Relaxed point defects in Sc2GaN (P63/mmc)

Each is one defect in a periodic cell, named by the atoms that it adds and removes. Nearby atoms may have rearranged, and its site needn't be the most stable one. Unless it was free, the lattice is the bulk crystal's, which may come from another functional.

O in place of one N atom (Ga18N17OSc36), relaxed in r2SCAN:
72
Lattice="-4.8345 -8.3736 0 -9.669 0 0 0 0 -13.9871" pbc="T T T"
N -6.437 -5.59 -13.986
N -8.059 -2.78 -13.985
N -4.83 -2.789 -13.978
Sc -9.665 -7.436 -12.767
Sc -6.462 -7.429 -12.752
Sc -11.272 -4.652 -12.767
Sc -8.058 -4.653 -12.763
Sc -4.83 -4.653 -12.755
Sc -9.665 -1.881 -12.752
Sc -6.445 -1.857 -12.755
Sc -3.216 -1.857 -12.752
Sc -12.867 -7.429 -12.749
Ga -11.273 -6.509 -10.489
Ga -8.05 -6.524 -10.489
Ga -4.837 -6.536 -10.494
Ga -9.675 -3.71 -10.489
Ga -6.452 -3.725 -10.491
Ga -3.203 -3.74 -10.491
Ga -8.079 -0.921 -10.494
Ga -4.84 -0.904 -10.491
Ga -1.575 -0.909 -10.494
Sc -12.888 -7.441 -8.218
Sc -9.666 -7.439 -8.213
Sc -6.444 -7.441 -8.215
Sc -11.275 -4.652 -8.213
Sc -8.057 -4.652 -8.217
Sc -4.832 -4.652 -8.226
Sc -9.666 -1.86 -8.215
Sc -6.444 -1.858 -8.226
Sc -3.219 -1.858 -8.23
N -14.5 -8.372 -6.992
N -11.278 -8.372 -6.992
N -8.055 -8.372 -6.992
N -12.889 -5.581 -6.992
N -9.665 -5.58 -6.984
N -6.444 -5.581 -6.993
N -11.278 -2.789 -6.992
N -8.055 -2.79 -6.993
N -4.831 -2.789 -7.001
Sc -11.279 -6.512 -5.758
Sc -8.053 -6.512 -5.757
Sc -4.832 -6.51 -5.768
Sc -9.666 -3.718 -5.757
Sc -6.441 -3.719 -5.772
Sc -3.223 -3.718 -5.77
Sc -8.054 -0.929 -5.768
Sc -4.832 -0.932 -5.77
Sc -1.61 -0.929 -5.769
Ga -12.911 -7.454 -3.491
Ga -9.67 -7.459 -3.494
Ga -6.415 -7.461 -3.491
Ga -4.836 -4.651 -3.495
Ga -11.295 -4.645 -3.494
Ga -8.033 -4.638 -3.494
Ga -6.446 -1.863 -3.495
Ga -3.212 -1.854 -3.495
Ga -9.669 -1.826 -3.491
Sc -11.279 -6.512 -1.23
Sc -8.05 -6.512 -1.231
Sc -4.83 -6.487 -1.234
Sc -9.665 -3.716 -1.231
Sc -6.438 -3.717 -1.217
Sc -3.224 -3.717 -1.219
Sc -8.033 -0.94 -1.234
Sc -4.831 -0.934 -1.219
Sc -1.628 -0.94 -1.233
O -14.499 -8.371 0.001
N -11.288 -8.371 0.001
N -8.043 -8.372 0.001
N -12.894 -5.59 0.001
N -9.664 -5.58 -0.006
N -11.271 -2.779 0.001
